Relaxed point defects in TeHf2N2 (Immm)

Each is one defect in a periodic cell, named by the atoms that it adds and removes. Nearby atoms may have rearranged, and its site needn't be the most stable one. Unless it was free, the lattice is the bulk crystal's, which may come from another functional.

Te in place of one Hf atom (Hf47N48Te25, charge -3, atomic moments summing to 0.6 μB), loosely relaxed in r2SCAN:
120
Lattice="-7.9788 7.6519 0 7.9788 7.6519 0 -1.9947 1.913 -18.8159" pbc="T T T"
Te -5.447 5.714 -18.788
Te -1.462 5.725 -18.803
Te -2.514 9.55 -18.809
Te 5.454 9.54 -18.813
Te -6.504 9.555 -18.8
Te 1.46 9.551 -18.785
Te -5.443 13.373 -18.786
Hf -1.998 3.817 -16.538
Hf -5.969 7.639 -16.535
Hf -1.995 7.642 -16.521
Hf 1.996 7.642 -16.512
Hf -5.981 11.469 -16.53
Hf -1.991 11.465 -16.53
Hf 1.991 11.466 -16.519
Hf -2.008 15.294 -16.544
N -0.002 3.82 -15.901
N -3.983 7.644 -15.864
N -0.001 7.645 -15.859
N 3.986 7.646 -15.864
N -3.986 11.467 -15.874
N -0.002 11.46 -15.869
N 3.988 11.467 -15.873
N -0.001 15.29 -15.929
N -2 5.725 -15.508
N 1.992 5.725 -15.499
N -5.973 9.554 -15.514
N -1.989 9.556 -15.501
N 1.997 9.556 -15.49
N 5.982 9.553 -15.523
N -2.002 13.382 -15.523
N 1.993 13.382 -15.508
Hf -7.98 9.542 -14.882
Hf -0.002 13.397 -14.865
Hf -3.989 5.719 -14.837
Hf -0.001 5.718 -14.848
Hf -3.986 9.566 -14.837
Hf -0.003 9.557 -14.829
Hf 3.987 9.566 -14.836
Hf -3.985 13.371 -14.84
Te -0.002 15.295 -12.654
Te -4.004 3.845 -12.559
Te 0 3.791 -12.618
Te -3.938 7.648 -12.576
Te -0.006 7.618 -12.557
Te 3.937 7.649 -12.578
Te -3.969 11.49 -12.561
Te 0.001 11.499 -12.558
Hf -5.925 7.752 -10.357
Hf -2.055 15.403 -10.358
Hf -1.898 3.834 -10.27
Hf -6.08 11.486 -10.271
Hf -1.971 7.645 -10.241
Hf 1.97 7.646 -10.243
Hf -1.97 11.591 -10.23
Hf 1.97 11.591 -10.23
N -7.979 7.726 -9.705
N -5.696 9.615 -9.687
N 5.696 9.615 -9.685
N -1.935 9.618 -9.59
N 1.934 9.617 -9.59
N 0 3.935 -9.488
N -5.989 5.866 -9.475
N -1.991 13.518 -9.475
N -2.013 5.751 -9.441
N 2.013 5.752 -9.442
N -3.901 7.67 -9.324
N -0.001 7.655 -9.292
N 3.9 7.67 -9.325
N -3.884 11.571 -9.292
N 0 11.588 -9.26
N 3.883 11.57 -9.291
Hf -3.928 9.621 -8.636
Hf -0.001 9.618 -8.595
Hf 3.927 9.62 -8.635
Hf -0.001 13.579 -8.575
Hf 0 5.704 -8.542
Hf -3.986 5.786 -8.518
Hf 3.985 5.787 -8.519
Te -7.979 8.725 -7.832
Te -1.912 9.543 -6.27
Te 1.91 9.54 -6.272
Te -1.971 5.699 -6.228
Te 1.971 5.696 -6.227
Te -2.007 13.376 -6.212
Te 2.006 13.376 -6.215
Te -5.551 9.556 -6.094
Te 5.544 9.555 -6.09
Hf -5.961 7.635 -3.956
Hf -1.993 7.621 -3.972
Hf 1.991 7.62 -3.97
Hf 5.957 7.635 -3.951
Hf -2.001 11.469 -3.967
Hf 2 11.468 -3.969
Hf -2.017 3.794 -3.936
Hf 2.015 3.793 -3.937
N -0.005 3.802 -3.286
N -3.971 7.621 -3.267
N 0.003 7.623 -3.305
N 3.978 7.621 -3.258
N -0.004 11.463 -3.305
N 0.003 15.282 -3.302
N -3.983 11.466 -3.242
N 3.971 11.465 -3.243
N -1.992 9.54 -2.952
N 1.991 9.538 -2.953
N -1.998 5.719 -2.919
N 1.996 5.721 -2.917
N -5.977 9.54 -2.894
N 5.976 9.54 -2.891
N -1.999 13.37 -2.917
N 1.998 13.372 -2.922
Hf 0 1.886 -2.28
Hf -3.99 5.721 -2.255
Hf -0.001 5.709 -2.281
Hf 3.988 5.719 -2.251
Hf -3.976 9.538 -2.269
Hf 0 9.547 -2.301
Hf 3.975 9.539 -2.267
Hf 0 13.379 -2.288
Te 0.532 11.443 -0.006

Hf in place of one N atom (Hf49N47Te24, charge +1), relaxed in r2SCAN:
120
Lattice="-7.9788 7.6519 0 7.9788 7.6519 0 -1.9947 1.913 -18.8159" pbc="T T T"
Te 1.438 9.561 -18.812
Te -1.409 13.383 -18.813
Hf -1.97 3.809 -16.553
Hf -1.961 7.649 -16.565
Hf 2.015 7.645 -16.553
Hf -5.979 7.657 -16.559
Hf -5.974 11.452 -16.557
Hf -1.956 11.459 -16.554
Hf -1.973 15.298 -16.551
Hf 2.014 11.459 -16.547
N -3.971 3.809 -15.881
N 0.015 3.808 -15.862
N -7.959 7.649 -15.861
N 0.029 7.646 -15.871
N 4.015 7.642 -15.878
N -3.966 7.658 -15.903
N -3.969 11.448 -15.897
N 0.025 11.463 -15.857
N -1.969 5.738 -15.558
N 2.005 5.718 -15.551
N -1.969 1.898 -15.52
N -5.972 5.737 -15.544
N -5.966 9.553 -15.514
N -1.964 9.551 -15.519
N 2.026 9.552 -15.509
N -1.97 13.372 -15.537
Hf 0.025 5.72 -14.871
Hf -3.967 5.755 -14.924
Hf 0.022 9.546 -14.858
Hf 4.016 9.549 -14.856
Hf -3.968 9.55 -14.873
Hf -3.966 13.349 -14.916
Hf 0.025 13.391 -14.866
Hf -7.961 9.556 -14.84
Te -3.571 3.979 -12.655
Te 3.772 7.438 -12.597
Te -4.11 7.627 -12.552
Te -0.209 7.634 -12.576
Te -3.845 11.452 -12.554
Te 0.103 11.482 -12.556
Te 0.23 3.842 -12.529
Te -0.065 15.293 -12.536
Hf 3.867 9.605 -10.885
Hf -1.821 3.75 -10.257
Hf 1.731 7.63 -10.34
Hf -5.911 7.64 -10.231
Hf -2.068 7.606 -10.25
Hf -5.862 11.537 -10.242
Hf -2.019 11.544 -10.234
Hf 1.756 11.517 -10.23
Hf -1.85 15.436 -10.226
N -2.031 9.575 -9.569
N -5.958 5.724 -9.484
N -1.984 5.653 -9.526
N 2.047 5.816 -9.501
N -5.867 9.592 -9.515
N 1.938 9.552 -9.527
N -1.968 13.509 -9.528
N 0.107 3.819 -9.254
N -0.116 7.63 -9.283
N 4.125 7.972 -9.303
N 4.09 11.21 -9.309
N -3.968 7.598 -9.23
N -7.906 7.722 -9.23
N -0.087 11.516 -9.223
N -3.933 11.572 -9.23
Hf -3.946 5.59 -8.587
Hf 4.044 5.928 -8.595
Hf -0.009 5.721 -8.502
Hf -7.716 9.602 -8.457
Hf -3.934 9.581 -8.548
Hf -0.087 9.556 -8.531
Hf -0.024 13.46 -8.485
Hf 3.625 9.579 -8.099
Te -5.891 5.706 -6.276
Te -1.953 5.733 -6.283
Te 2.088 5.772 -6.287
Te -2.083 9.564 -6.274
Te 5.962 9.571 -6.326
Te -1.962 13.413 -6.278
Te -5.936 9.563 -6.21
Te 1.591 9.561 -6.117
Hf -1.989 3.821 -3.973
Hf 2.008 3.831 -3.951
Hf -1.993 7.642 -3.964
Hf 5.986 7.653 -3.969
Hf -1.988 11.481 -3.964
Hf -5.973 7.638 -3.947
Hf 1.987 7.627 -3.929
Hf 1.987 11.498 -3.926
N -3.988 3.825 -3.306
N 0.001 3.822 -3.313
N -7.971 7.649 -3.31
N -3.975 7.644 -3.295
N -0.002 7.638 -3.283
N 3.998 7.648 -3.302
N -3.982 11.479 -3.3
N -0.01 11.485 -3.278
N -1.99 1.911 -2.971
N -1.99 5.729 -2.957
N -1.988 9.561 -2.966
N -1.991 13.395 -2.957
N -5.981 5.74 -2.921
N 1.998 5.73 -2.927
N -5.974 9.562 -2.944
N 1.996 9.561 -2.928
Hf 0.004 1.911 -2.288
Hf -3.973 5.728 -2.27
Hf -0.002 5.726 -2.269
Hf 4.004 5.736 -2.271
Hf -3.979 9.564 -2.279
Hf -0.001 9.56 -2.268
Hf 3.993 9.564 -2.282
Hf -0.004 13.399 -2.265
Te -3.402 3.815 -0.009
Te 0.593 3.807 -0.011
Te -4.556 7.649 -0.002
Te -0.562 7.645 -0.006
Te 7.415 7.651 -0.005
Te -3.4 11.468 -0.011

Hf in place of one N atom (Hf49N47Te24, charge +3, atomic moments summing to 1.4 μB), loosely relaxed in r2SCAN:
120
Lattice="-7.9788 7.6519 0 7.9788 7.6519 0 -1.9947 1.913 -18.8159" pbc="T T T"
Te -1.373 13.393 -18.81
Hf -1.991 3.813 -16.563
Hf 1.998 7.647 -16.572
Hf -5.999 7.664 -16.572
Hf -1.98 7.653 -16.584
Hf -5.995 11.453 -16.575
Hf -1.972 11.465 -16.575
Hf 1.997 11.468 -16.564
Hf -1.992 15.303 -16.56
N -0.005 3.81 -15.862
N 0.01 7.648 -15.882
N 3.995 7.647 -15.878
N -7.979 7.655 -15.857
N -3.986 7.662 -15.907
N -3.987 11.453 -15.908
N 0.007 11.47 -15.864
N 3.989 11.468 -15.875
N -1.992 5.741 -15.561
N 1.985 5.721 -15.56
N -5.984 9.559 -15.52
N -1.983 9.557 -15.536
N 2.004 9.557 -15.527
N 5.988 9.556 -15.517
N -1.99 13.377 -15.543
N 1.987 13.395 -15.549
Hf 0.004 5.726 -14.893
Hf -3.988 5.768 -14.937
Hf -7.981 9.559 -14.854
Hf -3.985 9.558 -14.892
Hf 0.002 9.552 -14.885
Hf 3.989 9.555 -14.879
Hf -3.987 13.343 -14.939
Hf 0.005 13.393 -14.881
Te -3.664 3.984 -12.612
Te 3.705 7.46 -12.608
Te -0.258 7.641 -12.596
Te -3.875 11.472 -12.551
Te 0.062 11.474 -12.557
Te 0.198 3.857 -12.515
Te -4.12 7.635 -12.549
Te -0.065 15.292 -12.519
Hf 3.931 9.565 -10.87
Hf 1.625 7.628 -10.378
Hf -1.751 3.773 -10.254
Hf -2.094 7.6 -10.275
Hf -5.857 11.546 -10.26
Hf -2.029 11.537 -10.264
Hf 1.717 11.482 -10.263
Hf -5.899 7.619 -10.237
Hf -1.749 15.392 -10.189
N -1.983 5.647 -9.552
N 1.949 9.517 -9.55
N -2.041 9.569 -9.574
N 2.046 5.844 -9.527
N -5.851 9.588 -9.533
N 2.028 13.33 -9.508
N -1.94 13.487 -9.546
N -0.138 7.624 -9.271
N 4.148 11.154 -9.278
N 0.105 3.803 -9.211
N -3.975 7.578 -9.222
N -7.885 7.717 -9.162
N 4.238 8.001 -9.247
N -0.078 11.489 -9.221
N -3.936 11.582 -9.239
Hf -3.931 5.577 -8.584
Hf 4.065 5.925 -8.594
Hf 0.007 5.725 -8.461
Hf -0.155 9.547 -8.506
Hf -3.933 9.581 -8.541
Hf -7.617 9.598 -8.387
Hf 0.016 13.419 -8.446
Hf 3.648 9.561 -8.059
Te -1.984 1.926 -6.333
Te -5.862 5.699 -6.289
Te -1.949 5.738 -6.296
Te 2.113 5.784 -6.31
Te -2.087 9.568 -6.279
Te -1.955 13.402 -6.292
Te -5.87 9.567 -6.192
Te 1.579 9.566 -6.127
Hf -1.977 3.824 -3.965
Hf 5.998 7.655 -3.962
Hf -1.978 11.488 -3.95
Hf 2.021 3.841 -3.933
Hf -5.959 7.637 -3.928
Hf -1.983 7.644 -3.95
Hf 1.997 7.637 -3.919
Hf 1.997 11.495 -3.915
N -3.977 3.827 -3.304
N 0.012 3.826 -3.31
N -3.963 7.646 -3.284
N 0.009 7.643 -3.277
N -7.959 7.652 -3.305
N 4.01 7.653 -3.301
N -3.971 11.485 -3.291
N 0 11.488 -3.272
N -1.979 1.914 -2.975
N -1.98 5.731 -2.959
N -1.979 9.566 -2.967
N -1.981 13.4 -2.957
N -5.97 5.74 -2.922
N 2.009 5.737 -2.93
N -5.963 9.566 -2.945
N 2.006 9.565 -2.927
Hf 0.014 1.915 -2.282
Hf -3.962 5.726 -2.261
Hf 0.007 5.73 -2.261
Hf 4.014 5.744 -2.262
Hf -3.968 9.569 -2.268
Hf 0.006 9.564 -2.258
Hf 4.005 9.567 -2.275
Hf 0.006 13.4 -2.256
Te -3.369 3.82 -0.008
Te 0.621 3.81 -0.01
Te -4.582 7.649 -0.005
Te -0.59 7.648 -0.012
Te 3.408 7.654 -0.002
Te 7.395 7.655 -0.005
Te -3.367 11.473 -0.01

Hf in place of one N atom (Hf49N47Te24, charge +5), relaxed in r2SCAN:
120
Lattice="-7.9788 7.6519 0 7.9788 7.6519 0 -1.9947 1.913 -18.8159" pbc="T T T"
Te -2.65 5.724 -18.809
Te -9.32 9.561 -18.782
Te 2.645 9.569 -18.796
Hf -2.046 3.81 -16.553
Hf -2.032 7.64 -16.618
Hf 1.975 7.65 -16.574
Hf -6.03 7.661 -16.591
Hf -6.031 11.466 -16.587
Hf -2.032 11.485 -16.617
Hf 1.977 11.477 -16.57
Hf -2.045 15.32 -16.559
N -0.044 3.808 -15.872
N -4.029 7.65 -15.894
N -0.036 7.645 -15.933
N -4.029 11.479 -15.894
N -0.035 11.483 -15.933
N -0.043 15.319 -15.877
N 3.951 7.655 -15.822
N 3.951 11.471 -15.813
N -2.035 5.74 -15.556
N -2.052 9.564 -15.599
N -2.035 13.389 -15.564
N 1.963 5.73 -15.547
N -6.025 9.562 -15.539
N 1.959 9.562 -15.521
N 5.933 9.561 -15.486
N 1.963 13.399 -15.548
Hf -0.056 9.564 -14.974
Hf -0.046 5.725 -14.934
Hf -4.03 5.78 -14.913
Hf -8.01 9.562 -14.875
Hf -4.024 9.563 -14.916
Hf -4.03 13.35 -14.916
Hf -0.047 13.404 -14.937
Hf 3.946 9.562 -14.847
Te -0.362 7.637 -12.72
Te -0.366 11.493 -12.722
Te -4.082 7.643 -12.552
Te -4.088 11.482 -12.554
Te 0.054 3.859 -12.513
Te -7.922 7.611 -12.512
Te -3.957 3.901 -12.422
Te 4.029 7.577 -12.424
Hf 1.375 7.564 -10.578
Hf 1.374 11.566 -10.58
Hf 3.747 9.565 -10.493
Hf -5.887 7.571 -10.257
Hf -2.171 7.563 -10.303
Hf -5.888 11.556 -10.258
Hf -2.173 11.565 -10.305
Hf -1.677 3.774 -10.199
Hf -1.678 15.355 -10.2
N 1.744 9.565 -10.112
N -2.09 9.564 -9.654
N -2.001 5.625 -9.559
N 2.017 5.901 -9.595
N -5.813 9.564 -9.575
N 2.016 13.227 -9.594
N -2.002 13.503 -9.561
N -0.196 7.611 -9.3
N -0.198 11.518 -9.302
N -3.994 7.524 -9.201
N -3.994 11.603 -9.202
N 0.131 3.8 -9.146
N -7.849 7.676 -9.148
N 4.392 8.1 -9.079
N 4.393 11.029 -9.078
Hf -3.988 5.51 -8.59
Hf 3.991 5.966 -8.592
Hf -0.24 9.565 -8.633
Hf -3.932 9.564 -8.543
Hf -0.007 5.738 -8.416
Hf -7.51 9.564 -8.368
Hf -0.009 13.391 -8.417
Hf 4.599 9.564 -7.69
Te 2.13 9.561 -6.372
Te -2.118 5.667 -6.3
Te 1.959 5.752 -6.304
Te -1.811 9.568 -6.3
Te 1.954 13.381 -6.303
Te -2.122 13.464 -6.301
Te -5.574 9.563 -6.205
Te -1.193 1.912 -6.008
Hf -1.926 3.848 -3.872
Hf 2.044 3.843 -3.916
Hf -5.932 7.637 -3.914
Hf -1.953 7.643 -3.942
Hf 6.052 7.633 -3.871
Hf 2.051 7.652 -3.95
Hf -1.953 11.492 -3.937
Hf 2.045 11.482 -3.948
N -3.934 3.829 -3.283
N -3.948 7.645 -3.281
N 0.044 7.655 -3.318
N 4.035 7.653 -3.278
N -3.938 11.488 -3.278
N 0.053 11.48 -3.308
N 0.07 3.842 -3.226
N -7.922 7.637 -3.225
N 2.047 5.757 -2.951
N -5.937 9.562 -2.951
N -1.954 9.564 -2.981
N 2.041 9.567 -2.985
N -1.94 1.913 -2.906
N -5.933 5.725 -2.944
N -1.942 5.755 -2.928
N -1.944 13.38 -2.926
Hf -3.943 9.566 -2.259
Hf 0.047 9.563 -2.287
Hf 4.031 9.568 -2.257
Hf 0.062 1.912 -2.217
Hf -3.95 5.735 -2.242
Hf 4.027 5.74 -2.24
Hf 0.056 5.765 -2.24
Hf 0.054 13.372 -2.233
Te 3.33 3.82 -0.012
Te -3.333 7.661 0
Te 0.657 7.669 -0.029
Te -0.652 11.478 -0.016
Te 3.33 11.473 -0.012

Hf in place of one N atom (Hf49N47Te24, charge -1), relaxed in r2SCAN:
120
Lattice="-7.9788 7.6519 0 7.9788 7.6519 0 -1.9947 1.913 -18.8159" pbc="T T T"
Te 1.475 9.566 -18.809
Te 5.454 9.569 -18.807
Hf -1.985 3.815 -16.521
Hf -5.98 7.665 -16.545
Hf -1.964 7.655 -16.544
Hf 2.014 7.658 -16.527
Hf -5.979 11.463 -16.544
Hf -1.964 11.475 -16.541
Hf 2.014 11.472 -16.526
Hf -1.984 15.313 -16.522
N -3.975 3.821 -15.851
N 0.01 3.815 -15.86
N -7.969 7.663 -15.858
N -3.973 7.669 -15.899
N 0.024 7.657 -15.862
N 4.004 7.657 -15.852
N -3.973 11.46 -15.896
N 0.024 11.472 -15.86
N -1.985 1.913 -15.484
N -1.978 5.749 -15.542
N 2 5.727 -15.548
N -5.979 5.751 -15.547
N -5.971 9.564 -15.512
N -1.969 9.564 -15.513
N 2.023 9.564 -15.491
N -1.978 13.382 -15.54
Hf -3.974 5.768 -14.886
Hf -3.973 9.564 -14.86
Hf -3.974 13.362 -14.886
Hf 0.022 5.724 -14.849
Hf -7.963 9.564 -14.816
Hf 0.016 9.564 -14.84
Hf 4.003 9.564 -14.793
Hf 0.021 13.405 -14.848
Te -3.982 4.057 -12.573
Te 4 7.419 -12.575
Te -0.07 7.632 -12.571
Te -3.968 7.681 -12.561
Te -3.971 11.453 -12.56
Te -0.07 11.495 -12.572
Te 0.079 3.842 -12.545
Te -7.898 7.634 -12.544
Hf 3.899 9.565 -10.827
Hf -1.851 3.737 -10.281
Hf -5.887 7.632 -10.254
Hf -2.017 7.611 -10.26
Hf 1.801 7.596 -10.331
Hf -5.886 11.498 -10.254
Hf -2.017 11.52 -10.26
Hf 1.801 11.534 -10.331
Hf -1.852 15.394 -10.281
N 1.967 9.565 -9.591
N -5.954 5.721 -9.477
N -1.972 5.663 -9.51
N 2.026 5.758 -9.479
N -5.88 9.565 -9.502
N -2.012 9.565 -9.532
N -1.971 13.468 -9.51
N 0.072 3.782 -9.274
N -3.95 7.594 -9.259
N -0.07 7.622 -9.284
N -7.906 7.697 -9.274
N 4.087 7.904 -9.338
N 4.086 11.226 -9.338
N -3.95 11.536 -9.259
N -0.07 11.509 -9.283
Hf -3.933 5.586 -8.605
Hf 4.046 5.892 -8.605
Hf -3.917 9.565 -8.559
Hf 0.004 9.565 -8.574
Hf -0.01 5.702 -8.53
Hf -7.751 9.565 -8.475
Hf -0.011 13.429 -8.529
Hf 3.653 9.565 -8.117
Te -5.888 5.71 -6.272
Te -1.95 5.726 -6.276
Te 2.087 5.769 -6.274
Te -2.077 9.567 -6.259
Te 5.979 9.565 -6.307
Te -1.951 13.401 -6.274
Te -5.945 9.563 -6.215
Te 1.624 9.567 -6.135
Hf -1.988 3.819 -3.976
Hf 2.005 3.834 -3.959
Hf -5.976 7.642 -3.955
Hf -1.994 7.653 -3.973
Hf 5.987 7.656 -3.973
Hf -1.99 11.478 -3.972
Hf 1.987 7.628 -3.938
Hf 1.988 11.502 -3.938
N -3.988 3.826 -3.31
N 0 3.822 -3.312
N -3.977 7.648 -3.299
N -0.002 7.643 -3.288
N -7.971 7.652 -3.306
N 3.998 7.65 -3.304
N -3.984 11.482 -3.303
N -0.01 11.487 -3.286
N -1.99 1.912 -2.959
N -1.992 5.732 -2.957
N -1.989 9.564 -2.956
N -1.992 13.396 -2.952
N -5.982 5.742 -2.922
N 1.996 5.733 -2.925
N -5.975 9.564 -2.941
N 1.997 9.564 -2.932
Hf 0.005 1.914 -2.286
Hf -3.972 5.732 -2.277
Hf -0.005 5.73 -2.273
Hf 4.004 5.736 -2.275
Hf -3.981 9.567 -2.28
Hf 0.001 9.565 -2.273
Hf 3.991 9.566 -2.284
Hf -0.005 13.395 -2.269
Te -3.422 3.822 -0.009
Te 0.567 3.818 -0.004
Te -4.525 7.654 -0.004
Te -0.529 7.651 -0.007
Te -3.42 11.482 -0.008
Te 0.568 11.482 0.002

Hf in place of one N atom (Hf49N47Te24, charge -3), loosely relaxed in r2SCAN:
120
Lattice="-7.9788 7.6519 0 7.9788 7.6519 0 -1.9947 1.913 -18.8159" pbc="T T T"
Te -6.497 9.55 -18.812
Hf -2.026 15.139 -16.747
Hf -2.026 4.026 -16.624
Hf -2.011 7.768 -16.506
Hf -6.06 11.449 -16.54
Hf -1.995 11.54 -16.457
Hf 2.036 11.455 -16.548
Hf -6.138 7.724 -16.435
Hf 2.111 7.7 -16.433
N -3.96 3.916 -15.952
N -0.069 3.924 -15.983
N -4.06 7.725 -15.908
N 0.037 7.712 -15.906
N -4.041 11.419 -15.908
N 0.029 11.424 -15.883
N 4.149 7.638 -15.673
N -0.195 15.3 -15.683
N -5.985 5.753 -15.578
N -2.027 5.865 -15.571
N 1.954 5.742 -15.546
N -6.11 9.598 -15.477
N 2.092 9.588 -15.498
N -2.002 9.579 -15.426
N -2.01 13.328 -15.362
Hf -4.011 5.807 -14.903
Hf -0.025 5.796 -14.909
Hf -4.064 9.58 -14.87
Hf 0.047 9.573 -14.865
Hf -8.232 9.721 -14.874
Hf 4.172 9.709 -14.848
Hf -4.096 13.252 -14.81
Hf 0.083 13.275 -14.807
Hf -2.014 15.146 -14.061
Te -4.008 3.893 -12.557
Te -0.018 3.89 -12.566
Te -7.655 7.658 -12.543
Te -3.943 7.679 -12.523
Te -0.055 7.664 -12.528
Te 3.634 7.656 -12.541
Te -4.006 11.463 -12.514
Te -0.003 11.462 -12.511
Hf -2.002 15.312 -10.382
Hf -2.005 3.841 -10.329
Hf -2.003 7.66 -10.264
Hf -6.007 11.495 -10.287
Hf -2.001 11.495 -10.289
Hf 1.995 11.497 -10.281
Hf -5.964 7.658 -10.239
Hf 1.955 7.659 -10.238
N -2.003 5.734 -9.499
N 1.973 5.736 -9.461
N -5.979 9.586 -9.471
N -2.003 9.582 -9.497
N 1.971 9.587 -9.471
N 5.976 9.56 -9.547
N -2.002 13.423 -9.533
N -5.982 5.738 -9.449
N -3.993 3.83 -9.338
N -0.015 3.829 -9.342
N -7.987 7.664 -9.332
N -3.979 7.66 -9.273
N -0.029 7.66 -9.274
N 3.978 7.664 -9.336
N -3.987 11.498 -9.317
N -0.022 11.5 -9.31
Hf -0.024 1.915 -8.568
Hf 3.99 5.76 -8.561
Hf 3.993 9.567 -8.569
Hf -0.017 13.414 -8.553
Hf -3.982 5.731 -8.538
Hf -0.02 5.731 -8.542
Hf -3.994 9.591 -8.539
Hf -0.013 9.589 -8.537
Te -5.986 5.74 -6.255
Te -1.99 5.741 -6.276
Te 2.007 5.723 -6.274
Te -5.988 9.564 -6.269
Te -1.997 9.564 -6.263
Te 2.001 9.585 -6.274
Te 5.979 9.555 -6.295
Te -1.994 13.392 -6.28
Hf -1.984 3.819 -3.986
Hf 2.015 3.821 -3.978
Hf -5.967 7.652 -3.955
Hf -1.993 7.653 -3.974
Hf 2.021 7.656 -3.986
Hf 5.997 7.653 -3.968
Hf -1.979 11.476 -3.964
Hf 2.001 11.481 -3.963
N 0.01 3.815 -3.355
N 0.022 7.658 -3.359
N -3.982 3.826 -3.33
N -7.958 7.649 -3.321
N -3.972 7.659 -3.3
N 4.014 7.652 -3.317
N -3.978 11.47 -3.308
N 0.006 11.477 -3.311
N -1.98 1.914 -2.966
N -1.985 5.736 -2.99
N 2.018 5.74 -2.983
N -1.984 9.562 -2.954
N 2.018 9.559 -2.967
N -1.98 13.39 -2.963
N -5.972 5.739 -2.936
N -5.969 9.563 -2.944
Hf 0.015 1.931 -2.279
Hf -3.965 5.72 -2.286
Hf 0.018 5.739 -2.328
Hf 4.003 5.735 -2.285
Hf 0.018 9.545 -2.301
Hf -3.97 9.572 -2.266
Hf 4.006 9.574 -2.28
Hf 0.008 13.408 -2.276
Te 0.604 3.914 -0.098
Te -0.492 7.628 -0.053
Te -3.411 3.845 -0.042
Te 3.519 7.638 -0.009
Te 7.492 7.642 -0.019
Te 0.642 11.34 -0.042
Te -3.38 11.507 -0.004

Hf in place of one N atom (Hf49N47Te24, charge +2, atomic moments summing to 0.7 μB), relaxed in r2SCAN:
120
Lattice="-7.9788 7.6519 0 7.9788 7.6519 0 -1.9947 1.913 -18.8159" pbc="T T T"
Te -1.402 13.386 -18.812
Hf -1.986 3.813 -16.555
Hf 2 7.646 -16.557
Hf -5.996 7.661 -16.565
Hf -1.976 7.651 -16.571
Hf -5.992 11.454 -16.562
Hf -1.971 11.461 -16.562
Hf 1.999 11.462 -16.553
Hf -1.989 15.3 -16.553
N -0.002 3.81 -15.858
N 0.013 7.647 -15.873
N 3.998 7.644 -15.871
N -7.976 7.653 -15.86
N -3.983 7.66 -15.906
N -3.985 11.451 -15.899
N 0.01 11.465 -15.86
N 3.992 11.464 -15.875
N -1.987 5.741 -15.554
N 1.99 5.721 -15.549
N -5.982 9.556 -15.515
N -1.98 9.553 -15.524
N 2.009 9.554 -15.513
N 5.992 9.553 -15.515
N -1.987 13.374 -15.538
N 1.99 13.392 -15.546
Hf 0.008 5.725 -14.876
Hf -3.986 5.764 -14.928
Hf 0.006 9.549 -14.867
Hf -3.983 9.553 -14.882
Hf 3.998 9.553 -14.865
Hf -3.982 13.345 -14.921
Hf 0.009 13.391 -14.873
Hf -7.978 9.557 -14.846
Te -3.642 3.991 -12.633
Te 3.771 7.439 -12.586
Te -4.1 7.636 -12.551
Te -0.203 7.642 -12.574
Te -3.86 11.454 -12.552
Te 0.084 11.483 -12.556
Te 0.207 3.848 -12.517
Te -0.059 15.288 -12.531
Hf 3.895 9.593 -10.87
Hf -1.802 3.795 -10.265
Hf -2.057 7.615 -10.264
Hf 1.727 7.614 -10.339
Hf -5.85 11.525 -10.254
Hf -2.008 11.531 -10.253
Hf -5.898 7.644 -10.245
Hf 1.763 11.521 -10.248
Hf -1.835 15.381 -10.238
N 1.95 9.546 -9.572
N -2.015 9.572 -9.569
N -5.963 5.732 -9.491
N -1.985 5.661 -9.543
N 2.037 5.794 -9.498
N -5.86 9.589 -9.501
N -1.965 13.49 -9.543
N -0.109 7.618 -9.273
N 4.14 7.967 -9.282
N 4.105 11.2 -9.288
N 0.071 3.785 -9.236
N -3.962 7.599 -9.241
N -7.933 7.743 -9.22
N -0.074 11.517 -9.227
N -3.928 11.564 -9.243
Hf -3.943 5.601 -8.581
Hf 4.048 5.906 -8.585
Hf 0.005 5.717 -8.486
Hf -3.913 9.578 -8.542
Hf -0.07 9.556 -8.537
Hf -0.005 13.451 -8.479
Hf -7.656 9.593 -8.402
Hf 3.64 9.572 -8.082
Te -1.995 1.92 -6.335
Te -5.891 5.71 -6.284
Te -1.958 5.736 -6.293
Te 2.09 5.773 -6.291
Te -2.052 9.567 -6.281
Te -1.962 13.404 -6.289
Te -5.877 9.563 -6.198
Te 1.612 9.561 -6.123
Hf -1.981 3.825 -3.973
Hf -1.985 7.645 -3.959
Hf 5.993 7.65 -3.968
Hf -1.981 11.481 -3.96
Hf 2.015 3.837 -3.94
Hf -5.964 7.636 -3.936
Hf 1.995 7.628 -3.921
Hf 1.994 11.499 -3.922
N -3.98 3.827 -3.308
N 0.007 3.824 -3.312
N -7.964 7.649 -3.309
N -3.966 7.644 -3.29
N 0.006 7.64 -3.281
N 4.006 7.648 -3.302
N -3.974 11.481 -3.296
N -0.003 11.486 -3.279
N -1.983 1.912 -2.98
N -1.983 5.729 -2.96
N -1.982 9.564 -2.967
N -1.984 13.396 -2.959
N -5.974 5.74 -2.921
N 2.005 5.732 -2.924
N -5.968 9.563 -2.943
N 2.004 9.563 -2.931
Hf 0.009 1.913 -2.287
Hf -3.965 5.727 -2.265
Hf 0.002 5.728 -2.263
Hf 4.012 5.738 -2.265
Hf -3.972 9.566 -2.273
Hf 0.005 9.562 -2.265
Hf 4.002 9.566 -2.282
Hf 0.001 13.398 -2.261
Te -3.396 3.815 -0.01
Te 0.596 3.806 -0.009
Te -4.563 7.648 -0.004
Te -0.574 7.648 -0.01
Te 3.422 7.65 0
Te 7.409 7.651 -0.005
Te -3.394 11.473 -0.008
